Relaxed crystal structures

Li2CaSi (Pmmn), relaxed in r2SCAN:
{"group": "Pmmn", "origin": 2, "cell": {"a": 4.58, "b": 5.75, "c": 6.311}, "sites": [["Li", "4e", 0.25, 0.0264, 0.0994], ["Ca", "2a", 0.25, 0.25, 0.5683], ["Si", "2b", 0.25, 0.75, 0.7606]]}

Li2MgSi (P-6m2), relaxed in r2SCAN:
{"group": "P-6m2", "cell": {"a": 4.463, "c": 8.028}, "sites": [["Li", "1a", 0, 0, 0], ["Li", "1b", 0, 0, 0.5], ["Li", "2i", "2/3", "1/3", 0.1517], ["Mg", "2h", "1/3", "2/3", 0.322], ["Si", "1c", "1/3", "2/3", 0], ["Si", "1f", "2/3", "1/3", 0.5]]}

Li2MgSi (R-3m), relaxed in r2SCAN:
{"group": "R-3m", "cell": {"a": 4.513, "c": 22.857}, "sites": [["Li", "6c", 0, 0, 0.1758], ["Li", "6c", 0, 0, 0.3053], ["Mg", "6c", 0, 0, 0.4325], ["Si", "6c", 0, 0, 0.0562]]}

NaLi2Si (R-3m), relaxed in r2SCAN:
{"group": "R-3m", "cell": {"a": 4.609, "c": 27.886}, "sites": [["Li", "6c", 0, 0, 0.1365], ["Li", "6c", 0, 0, 0.3158], ["Na", "6c", 0, 0, 0.4274], ["Si", "6c", 0, 0, 0.0404]]}

Li2MgSi (R-3m), relaxed in r2SCAN:
{"group": "R-3m", "cell": {"a": 4.484, "c": 22.171}, "sites": [["Li", "6c", 0, 0, 0.1203], ["Li", "6c", 0, 0, 0.2282], ["Mg", "6c", 0, 0, 0.377], ["Si", "3a", 0, 0, 0], ["Si", "3b", 0, 0, 0.5]]}

Li2MgSi (P63mc), relaxed in LDA:
{"group": "P6_3mc", "cell": {"a": 4.373, "c": 7.838}, "sites": [["Li", "2a", 0, 0, 0.28], ["Li", "2b", "1/3", "2/3", 0.9238], ["Mg", "2b", "1/3", "2/3", 0.5929], ["Si", "2b", "1/3", "2/3", 0.252]]}

Li2MgSi (P63/mmc), relaxed in r2SCAN:
{"group": "P6_3/mmc", "cell": {"a": 4.528, "c": 8.132}, "sites": [["Li", "4f", "1/3", "2/3", 0.5782], ["Mg", "2b", 0, 0, 0.25], ["Si", "2c", "1/3", "2/3", 0.25]]}
